Relaxed structures: P63/mcm Sc5Si3(0001) on P-3m1 CaI2(0001)

1 cell of Sc5Si3(0001) on 3 of CaI2(0001), with [11-20] along [1-100]; the film is strained by −1.7% and −1.7% in the plane and +0.9% along its normal. The learned potential PET-MAD placed the film on the substrate, for up to three pairs of terminations. DFT then relaxed up to 6 Å on each side of the interface, with the rest of the substrate held and the rest of the film rigid, and the same atoms of each slab alone.

The interface (9 Ca, 18 I, 20 Sc and 12 Si atoms), relaxed in r2SCAN+rVV10:
59
Lattice="0 7.7468 0 -6.7089 -3.8734 0 0 0 44.8" pbc="T T F"
I -2.238 1.289 7.004
I -4.475 5.162 7.004
I -0.002 5.162 7.004
Ca -4.476 -0.005 8.771
Ca -2.24 3.868 8.771
Ca -0.004 7.742 8.771
I -2.237 -1.291 10.548
I -4.473 2.583 10.548
I -0.001 2.583 10.548
I -4.473 -2.582 14.012
I -2.236 1.291 14.012
I 0 5.165 14.012
Ca -4.473 0 15.791
Ca 0 0 15.791
Ca -2.236 3.873 15.791
I -2.236 -1.291 17.57
I -4.473 2.582 17.57
I 0 2.582 17.57
I -6.707 1.267 20.881
I -2.233 1.267 20.911
I -4.472 5.139 20.888
Ca -4.478 -0.031 22.63
Ca -6.698 3.844 22.632
Ca -2.236 3.857 22.629
I -4.465 2.534 24.435
I -0.02 2.565 24.435
I -2.217 6.441 24.434
Sc -2.234 1.257 26.273
Si -4.047 -0.21 27.722
Si -0.057 0.416 27.719
Si -2.594 3.56 27.723
Sc -6.681 -0.684 27.872
Sc -5.037 2.246 27.873
Sc -1.689 6.078 27.872
Sc -4.471 5.129 29.047
Sc -2.231 1.255 29.193
Si -6.686 -1.809 30.618
Si -2.659 -1.103 30.616
Sc -5.071 0.32 30.644
Si -4.061 2.802 30.617
Sc -1.623 4.181 30.643
Sc -0.003 7.011 30.644
Sc -2.233 1.254 32.097
Sc -4.47 5.129 32.096
Sc -6.7 -0.627 33.512
Si -4.056 -0.249 33.549
Si -0.018 0.43 33.549
Sc -5.075 2.203 33.511
Si -2.623 3.587 33.545
Sc -1.628 6.067 33.51
Sc -4.466 5.128 34.94
Sc -2.236 1.255 35.122
Sc -5.028 0.325 36.275
Sc -1.642 4.141 36.273
Sc -0.031 7.049 36.268
Si -6.622 -1.797 36.462
Si -2.679 -1.163 36.475
Si -4.101 2.852 36.474
Sc -4.471 5.134 37.833

The strained slab of P63/mcm Sc5Si3(0001) alone (20 Sc and 12 Si atoms), relaxed in r2SCAN+rVV10:
32
Lattice="0 7.7468 0 -6.7089 -3.8734 0 0 0 25.6" pbc="T T F"
Sc -2.236 1.252 7.036
Si -4.035 -0.215 8.373
Si -0.062 0.422 8.364
Si -2.602 3.545 8.37
Sc -6.678 -0.693 8.614
Sc -5.036 2.246 8.615
Sc -1.695 6.072 8.613
Sc -4.472 5.124 9.763
Sc -2.229 1.251 9.925
Si -6.685 -1.81 11.33
Si -2.658 -1.11 11.326
Si -4.064 2.797 11.328
Sc -5.069 0.312 11.368
Sc -1.627 4.177 11.367
Sc -0.002 7.009 11.369
Sc -2.233 1.249 12.808
Sc -4.47 5.124 12.807
Sc -6.7 -0.632 14.223
Sc -5.075 2.198 14.223
Sc -1.628 6.062 14.221
Si -4.056 -0.254 14.26
Si -0.018 0.425 14.26
Si -2.624 3.582 14.257
Sc -4.466 5.123 15.651
Sc -2.237 1.25 15.833
Sc -5.028 0.32 16.986
Sc -1.642 4.136 16.985
Sc -0.031 7.045 16.98
Si -6.623 -1.802 17.174
Si -2.679 -1.168 17.186
Si -4.101 2.847 17.185
Sc -4.471 5.129 18.544

The interface (9 Ca, 18 I, 20 Sc and 12 Si atoms), relaxed in r2SCAN+rVV10:
59
Lattice="0 7.7468 0 -6.7089 -3.8734 0 0 0 43.2" pbc="T T F"
I -2.238 1.289 6.945
I -4.475 5.162 6.945
I -0.002 5.162 6.945
Ca -4.476 -0.005 8.711
Ca -2.24 3.868 8.711
Ca -0.004 7.742 8.711
I -2.237 -1.291 10.488
I -4.473 2.583 10.488
I -0.001 2.583 10.488
I -4.473 -2.582 13.952
I -2.236 1.291 13.952
I 0 5.165 13.952
Ca -4.473 0 15.731
Ca 0 0 15.731
Ca -2.236 3.873 15.731
I -2.236 -1.291 17.511
I -4.473 2.582 17.511
I 0 2.582 17.511
I -4.502 -2.585 20.771
I -2.262 1.285 20.771
I -0.024 5.161 20.772
Ca -4.5 -0.003 22.495
Ca -0.029 -0.005 22.495
Ca -2.266 3.869 22.476
I -4.473 2.597 24.334
I -0.059 2.594 24.329
I -2.269 6.416 24.333
Sc -4.511 -0.007 26.192
Sc -0.036 -0.002 26.192
Si -4.922 -2.35 27.626
Si -2.275 0.812 27.626
Si -6.337 1.524 27.624
Sc -3.922 2.916 27.878
Sc -0.626 2.917 27.88
Sc -2.274 5.771 27.879
Sc -4.511 -0.006 29.102
Sc -0.037 -0.005 29.102
Si -6.329 -1.538 30.605
Si -2.274 -0.814 30.604
Sc -2.276 1.99 30.649
Si -4.929 2.335 30.605
Sc -3.901 4.807 30.649
Sc -0.648 4.808 30.649
Sc -4.51 -0.007 32.09
Sc -0.038 -0.003 32.09
Si -4.922 -2.351 33.55
Si -2.276 0.813 33.546
Si -6.34 1.52 33.54
Sc -3.917 2.922 33.52
Sc -0.64 2.922 33.516
Sc -2.276 5.757 33.517
Sc -4.51 -0.002 35.086
Sc -0.039 -0.009 35.085
Si -6.433 -1.482 36.265
Si -2.275 -0.933 36.273
Sc -2.275 1.855 36.329
Si -4.827 2.393 36.281
Sc -4.019 4.875 36.328
Sc -0.534 4.872 36.324

The strained slab of P63/mcm Sc5Si3(0001) alone (20 Sc and 12 Si atoms), relaxed in r2SCAN+rVV10:
32
Lattice="0 7.7468 0 -6.7089 -3.8734 0 0 0 24" pbc="T T F"
Sc -4.523 -0.009 6.919
Sc -0.053 -0.006 6.919
Si -4.948 -2.345 8.24
Si -2.287 0.793 8.242
Si -6.335 1.528 8.238
Sc -3.971 2.893 8.6
Sc -0.603 2.893 8.598
Sc -2.287 5.809 8.6
Sc -4.525 -0.008 9.829
Sc -0.049 -0.008 9.829
Si -6.344 -1.539 11.315
Si -2.287 -0.819 11.315
Si -4.939 2.334 11.317
Sc -2.287 1.987 11.376
Sc -3.914 4.804 11.378
Sc -0.66 4.804 11.378
Sc -4.522 -0.01 12.808
Sc -0.05 -0.006 12.808
Sc -3.93 2.919 14.238
Sc -0.653 2.919 14.235
Sc -2.289 5.755 14.235
Si -4.934 -2.354 14.268
Si -2.289 0.811 14.264
Si -6.353 1.518 14.259
Sc -4.522 -0.005 15.804
Sc -0.051 -0.012 15.803
Si -6.445 -1.485 16.983
Si -2.287 -0.936 16.991
Sc -2.287 1.852 17.048
Si -4.839 2.39 16.999
Sc -4.031 4.872 17.047
Sc -0.546 4.869 17.043

The interface (9 Ca, 18 I, 20 Sc and 12 Si atoms), relaxed in r2SCAN+rVV10:
59
Lattice="0 7.7468 0 -6.7089 -3.8734 0 0 0 44.8" pbc="T T F"
I -2.238 1.289 7.071
I -4.475 5.162 7.071
I -0.002 5.162 7.071
Ca -4.476 -0.005 8.837
Ca -2.24 3.868 8.837
Ca -0.004 7.742 8.837
I -2.237 -1.291 10.614
I -4.473 2.583 10.614
I -0.001 2.583 10.614
I -4.473 -2.582 14.078
I -2.236 1.291 14.078
I 0 5.165 14.078
Ca -4.473 0 15.857
Ca 0 0 15.857
Ca -2.236 3.873 15.857
I -2.236 -1.291 17.637
I -4.473 2.582 17.637
I 0 2.582 17.637
I -2.183 1.209 20.964
I -6.619 1.272 20.963
I -4.455 5.146 20.961
Ca -2.181 3.832 22.639
Ca -4.418 -0.042 22.757
Ca -6.652 3.831 22.755
I -6.697 -1.309 24.472
I -4.369 2.566 24.472
I -2.178 6.362 24.471
Sc -3.895 2.824 27.639
Sc -0.422 2.824 27.639
Sc -2.158 5.833 27.639
Si -4.732 -2.433 27.695
Si -2.158 0.854 27.695
Si -6.293 1.439 27.69
Sc -4.396 -0.045 28.895
Sc -6.63 3.826 28.895
Si -2.157 -0.839 30.45
Si -6.199 -1.587 30.451
Sc -2.157 1.953 30.455
Si -4.825 2.286 30.453
Sc -3.78 4.764 30.454
Sc -0.534 4.764 30.454
Sc -4.393 -0.048 31.924
Sc -6.63 3.828 31.924
Sc -3.784 2.889 33.347
Sc -0.533 2.889 33.348
Sc -2.157 5.701 33.345
Si -4.801 -2.393 33.407
Si -2.157 0.775 33.404
Si -6.223 1.479 33.403
Sc -4.392 -0.044 34.871
Sc -6.63 3.823 34.871
Sc -2.159 1.943 36.141
Sc -3.792 4.772 36.141
Sc -0.525 4.77 36.145
Si -6.169 -1.604 36.413
Si -2.159 -0.806 36.42
Si -4.857 2.27 36.423
Sc -4.395 -0.045 37.791
Sc -6.639 3.833 37.791

The strained slab of P63/mcm Sc5Si3(0001) alone (20 Sc and 12 Si atoms), relaxed in r2SCAN+rVV10:
32
Lattice="0 7.7468 0 -6.7089 -3.8734 0 0 0 24" pbc="T T F"
Si -4.724 -2.438 6.92
Si -2.148 0.847 6.923
Si -6.281 1.435 6.918
Sc -3.876 2.823 6.928
Sc -0.42 2.823 6.928
Sc -2.148 5.817 6.928
Sc -4.386 -0.052 8.139
Sc -6.619 3.82 8.138
Si -6.192 -1.591 9.721
Si -2.148 -0.848 9.72
Sc -2.148 1.945 9.71
Si -4.813 2.282 9.723
Sc -3.772 4.759 9.708
Sc -0.523 4.759 9.709
Sc -4.384 -0.055 11.183
Sc -6.621 3.822 11.183
Sc -3.775 2.883 12.607
Sc -0.524 2.883 12.608
Sc -2.148 5.695 12.604
Si -4.792 -2.399 12.667
Si -2.148 0.769 12.663
Si -6.214 1.473 12.662
Sc -4.383 -0.049 14.131
Sc -6.62 3.818 14.13
Sc -2.15 1.937 15.4
Sc -3.782 4.767 15.401
Sc -0.516 4.764 15.405
Si -6.16 -1.609 15.673
Si -2.15 -0.811 15.679
Si -4.848 2.265 15.682
Sc -4.386 -0.051 17.05
Sc -6.63 3.828 17.05
